Relaxed crystal structures

Cu2CdSiTe4 (I-42m), relaxed in r2SCAN:
{"group": "I-42m", "cell": {"a": 6.147, "c": 11.859}, "sites": [["Cu", "4d", 0, 0.5, 0.25], ["Cd", "2a", 0, 0, 0], ["Si", "2b", 0, 0, 0.5], ["Te", "8i", 0.2295, 0.2295, 0.3654]]}
